Relaxed structures: I4/mmm SnF4(001) on Pm-3m PbTiO3(100)

1 cell of SnF4(001) on 1 of PbTiO3(100), with [010] along [010]; the film is strained by −3.3% and −3.3% in the plane and +0.5% along its normal. The learned potential PET-MAD placed the film on the substrate, for up to three pairs of terminations. DFT then relaxed up to 6 Å on each side of the interface, with the rest of the substrate held and the rest of the film rigid, and the same atoms of each slab alone.

The interface (20 F, 15 O, 5 Pb, 5 Sn and 5 Ti atoms), relaxed in r2SCAN+rVV10:
50
Lattice="3.9296 0 0 0 3.9296 0 0 0 51.84" pbc="T T F"
Pb 0.438 0.048 6.525
O 1.829 1.958 6.51
O 3.89 1.934 8.432
Ti 2.093 1.986 8.384
O 1.842 3.921 8.393
Pb 0.21 0.032 10.439
O 1.879 1.951 10.407
O 1.965 0 12.368
O 0 1.965 12.368
Ti 1.965 1.965 12.368
Pb 0 0 14.332
O 1.965 1.965 14.332
O 1.965 0 16.297
O 0 1.965 16.297
Ti 1.965 1.965 16.297
Pb 0 0 18.262
O 1.965 1.965 18.262
O 0.032 1.925 20.201
Ti 1.902 2.028 20.194
O 2.005 3.898 20.201
O 2.015 1.915 22.194
Pb 3.821 0.109 22.323
Ti 1.883 2.047 24.044
O 0.045 1.919 24.116
O 2.011 3.886 24.116
F 2.028 1.905 26.247
F 0.063 1.907 28.025
F 2.03 3.872 28.025
Sn 2.027 1.907 28.156
F 0.067 3.87 30.019
F 2.03 1.906 30.053
F 0.065 1.906 31.933
Sn 0.067 3.871 31.935
F 2.031 3.871 31.935
F 2.032 1.905 33.846
F 0.065 3.87 33.845
F 0.067 1.906 35.755
Sn 2.031 1.906 35.756
F 2.029 3.87 35.754
F 2.029 1.905 37.665
F 0.067 3.87 37.666
F 0.065 1.906 39.574
Sn 0.067 3.871 39.576
F 2.031 3.871 39.576
F 0.064 3.873 41.476
F 2.023 1.909 41.588
F 0.057 1.906 43.506
Sn 2.022 1.901 43.487
F 2.038 3.867 43.508
F 2.007 1.901 45.37

The strained slab of I4/mmm SnF4(001) alone (20 F and 5 Sn atoms), relaxed in r2SCAN+rVV10:
25
Lattice="3.9296 0 0 0 3.9296 0 0 0 33.6" pbc="T T F"
F 2.036 1.894 7.233
F 0.072 1.895 9.082
Sn 2.036 1.894 9.11
F 2.041 3.859 9.082
F 2.038 1.894 11.008
F 0.077 3.86 11.081
F 0.077 1.896 12.978
Sn 0.08 3.861 12.98
F 2.044 3.861 12.98
F 2.045 1.896 14.89
F 0.077 3.86 14.89
F 0.079 1.897 16.8
Sn 2.044 1.896 16.8
F 2.042 3.861 16.798
F 2.042 1.895 18.71
F 0.08 3.86 18.711
F 0.077 1.896 20.619
Sn 0.08 3.861 20.621
F 2.044 3.861 20.621
F 0.077 3.863 22.521
F 2.036 1.899 22.632
Sn 2.035 1.891 24.532
F 0.07 1.896 24.551
F 2.051 3.857 24.553
F 2.02 1.891 26.415

The interface (20 F, 15 O, 5 Pb, 5 Sn and 5 Ti atoms), relaxed in r2SCAN+rVV10:
50
Lattice="3.9296 0 0 0 3.9296 0 0 0 53.76" pbc="T T F"
O 2.028 0.051 7.255
O 0.057 2.022 7.25
Ti 1.885 1.895 7.394
Pb 3.807 3.829 9.086
O 2.018 2.011 9.219
O 2.021 0.035 11.219
Ti 1.895 1.903 11.239
O 0.043 2.012 11.217
Pb 0 0 13.16
O 1.965 1.965 13.16
O 1.965 0 15.124
O 0 1.965 15.124
Ti 1.965 1.965 15.124
Pb 0 0 17.089
O 1.965 1.965 17.089
O 1.965 0 19.054
O 0 1.965 19.054
Ti 1.965 1.965 19.054
O 1.968 2.047 21.006
Pb 3.926 3.731 21.002
O 1.97 0.042 22.978
Ti 1.965 1.842 23.034
O 0.003 2.089 23.017
O 1.968 2.101 24.908
Pb 3.928 3.473 24.936
F 0.035 1.984 27.389
F 0.047 0.027 29.174
F 2.004 2.004 29.187
Sn 0.038 1.991 29.289
F 2.011 0.04 31.163
F 0.044 1.999 31.183
F 0.047 0.04 33.078
Sn 2.012 0.039 33.078
F 2.01 2.004 33.076
F 2.01 0.038 34.988
F 0.048 2.004 34.989
F 0.045 0.039 36.897
Sn 0.048 2.004 36.899
F 2.012 2.005 36.898
F 2.013 0.039 38.809
F 0.045 2.003 38.808
F 0.047 0.04 40.719
Sn 2.012 0.039 40.719
F 2.01 2.004 40.717
F 2.01 0.042 42.619
F 0.039 2.007 42.731
Sn 0.038 2 44.63
F 2.003 2.004 44.649
F 0.054 0.036 44.651
F 0.024 1.999 46.513
